Relaxed surfaces of Rh4Zn3Al (P4/mmm)

Miller indices refer to the conventional cell with roughly a = 3.0 Å, c = 12.1 Å. A slab's termination, or an adsorbate's site, needn't be the most stable one. Unless it was free, the lattice is the bulk crystal's, which may come from another functional.

A (001) slab (1 Al, 4 Rh and 3 Zn atoms), relaxed in r2SCAN with the first 5 atoms held:
8
Lattice="2.9784 0 0 0 2.9784 0 0 0 24.7403" pbc="T T F"
Rh 0 0 6.013
Al 1.489 1.489 7.36
Rh 0 0 8.832
Zn 1.489 1.489 10.378
Rh 0 0 11.848
Zn 1.489 1.489 13.349
Rh 0 0 14.879
Zn 1.489 1.489 16.242

A (001) slab with S added as an adsorbate (4 Al, 16 Rh, 1 S and 12 Zn atoms), relaxed in r2SCAN with the first 20 atoms held:
33
Lattice="5.9568 0 0 0 5.9568 0 0 0 24.7403" pbc="T T F"
Zn 1.489 1.489 5.998
Zn 4.468 1.489 5.998
Zn 1.489 4.468 5.998
Zn 4.468 4.468 5.998
Rh 0 0 7.361
Rh 2.978 0 7.361
Rh 0 2.978 7.361
Rh 2.978 2.978 7.361
Zn 1.489 1.489 8.891
Zn 4.468 1.489 8.891
Zn 1.489 4.468 8.891
Zn 4.468 4.468 8.891
Rh 0 0 10.392
Rh 2.978 0 10.392
Rh 0 2.978 10.392
Rh 2.978 2.978 10.392
Zn 1.489 1.489 11.862
Zn 4.468 1.489 11.862
Zn 1.489 4.468 11.862
Zn 4.468 4.468 11.862
Rh 0.007 0.007 13.402
Rh 2.972 0.007 13.402
Rh 0.007 2.972 13.402
Rh 2.972 2.972 13.402
Al 4.468 4.468 14.754
Al 1.489 1.489 14.855
Al 4.468 1.489 14.897
Al 1.489 4.468 14.897
Rh 3.01 3.01 16.299
Rh 5.925 3.01 16.299
Rh 3.01 5.925 16.299
Rh 5.925 5.925 16.299
S 4.468 4.468 17.394
